Relaxed structures: Ge/Si0.1875Ge0.8125 on Si0.03Ge0.97(001)

Each layer is strained to the substrate's lattice, and an alloy is one quasirandom cell.

Bulk Si0.1875Ge0.8125, strained in its (001) plane (26 Ge and 6 Si atoms), relaxed in r2SCAN+rVV10:
32
Lattice="7.9818 0 0 0 7.9818 0 0 0 11.1519" pbc="T T T"
Ge 3.991 3.99 0.709
Ge 7.981 3.99 0.71
Ge 4.022 7.981 0.726
Ge 7.95 7.981 0.728
Ge 1.991 0.026 2.12
Ge 1.991 3.963 2.121
Ge 5.99 4.018 2.121
Si 5.99 7.956 2.12
Si 1.986 1.998 3.504
Ge 5.995 1.968 3.476
Ge 1.986 5.982 3.504
Si 5.995 6.013 3.477
Ge 0.019 1.996 4.902
Ge 3.972 1.997 4.855
Ge 4.025 5.987 4.855
Ge 7.946 5.987 4.902
Ge 3.991 0.001 6.259
Si 7.981 0.001 6.259
Ge 4.022 3.991 6.275
Si 7.953 3.991 6.275
Ge 6.014 0.005 7.637
Ge 1.968 3.996 7.639
Si 6.014 3.987 7.637
Ge 1.967 7.977 7.638
Ge 5.995 2.024 9.025
Ge 5.996 5.959 9.025
Ge 1.987 1.991 9.055
Ge 1.988 5.99 9.055
Ge 4.004 1.994 10.448
Ge 3.996 5.986 10.448
Ge 7.969 1.994 10.462
Ge 7.978 5.986 10.461

A superlattice of the two layers (87 Ge and 9 Si atoms), relaxed in r2SCAN:
96
Lattice="7.9818 0 0 0 7.9818 0 0 0 33.6948" pbc="T T T"
Ge 0 0.001 0.716
Ge 3.991 0.001 0.713
Ge 3.996 3.992 0.703
Ge 7.976 3.992 0.705
Ge 5.984 0.006 2.127
Ge 1.997 3.997 2.115
Ge 5.984 3.986 2.125
Ge 1.997 7.976 2.126
Ge 1.995 1.998 3.531
Ge 5.986 1.996 3.543
Ge 1.995 5.985 3.54
Ge 5.986 5.986 3.534
Ge 0.002 1.997 4.951
Ge 3.989 1.997 4.951
Ge 3.992 5.986 4.951
Ge 7.98 5.986 4.951
Ge 0 0 6.365
Ge 3.99 0 6.365
Ge 0 3.991 6.366
Ge 3.99 3.991 6.366
Ge 1.995 0 7.78
Ge 5.986 0 7.78
Ge 1.995 3.991 7.78
Ge 5.986 3.99 7.78
Ge 1.995 1.996 9.194
Ge 5.986 1.996 9.194
Ge 1.995 5.986 9.194
Ge 5.986 5.986 9.194
Ge 0 1.996 10.609
Ge 3.99 1.996 10.608
Ge 0.001 5.986 10.609
Ge 3.989 5.986 10.608
Ge 0 0 12.023
Ge 3.991 0 12.021
Ge 0.001 3.991 12.026
Ge 3.989 3.991 12.025
Ge 1.996 0.001 13.436
Ge 1.996 3.989 13.447
Ge 5.985 3.992 13.438
Ge 5.985 7.98 13.436
Ge 5.984 1.994 14.846
Ge 1.997 1.988 14.863
Ge 1.997 5.992 14.854
Ge 5.985 5.987 14.855
Ge 4 1.989 16.272
Ge 7.972 1.989 16.264
Ge 0.002 5.992 16.264
Ge 3.989 5.991 16.272
Ge -0.001 3.99 17.663
Ge 3.991 3.99 17.676
Ge 4.016 7.981 17.704
Ge 7.956 7.981 17.691
Ge 1.988 0.027 19.094
Ge 1.988 3.963 19.084
Ge 5.993 4.018 19.081
Si 5.993 7.956 19.082
Ge 5.997 1.968 20.439
Si 5.997 6.012 20.44
Si 1.985 2 20.471
Ge 1.984 5.981 20.471
Ge 3.972 1.998 21.818
Ge 4.026 5.986 21.818
Ge 0.019 1.997 21.869
Ge 7.945 5.987 21.868
Ge 3.991 0.001 23.222
Si 7.981 0.001 23.224
Ge 4.023 3.991 23.24
Si 7.952 3.991 23.241
Ge 6.015 0.005 24.601
Ge 1.967 3.996 24.602
Si 6.015 3.987 24.601
Ge 1.966 7.977 24.601
Ge 1.987 1.991 26.019
Ge 5.997 2.024 25.987
Ge 1.987 5.99 26.019
Ge 5.998 5.959 25.987
Ge 4.006 1.995 27.408
Ge 7.968 1.995 27.427
Ge 3.998 5.986 27.408
Ge 7.977 5.986 27.427
Ge 0 3.99 28.83
Ge 3.992 3.99 28.82
Ge 4.025 7.981 28.833
Ge 7.948 7.981 28.843
Ge 1.996 0.027 30.225
Ge 1.997 3.963 30.236
Ge 5.986 4.018 30.236
Si 5.986 7.956 30.234
Si 1.998 1.992 31.612
Ge 5.986 1.968 31.592
Ge 1.996 5.989 31.612
Si 5.984 6.014 31.593
Ge 0.024 1.991 32.988
Ge 3.968 1.991 32.987
Ge 4.022 5.993 32.987
Ge 7.95 5.993 32.988
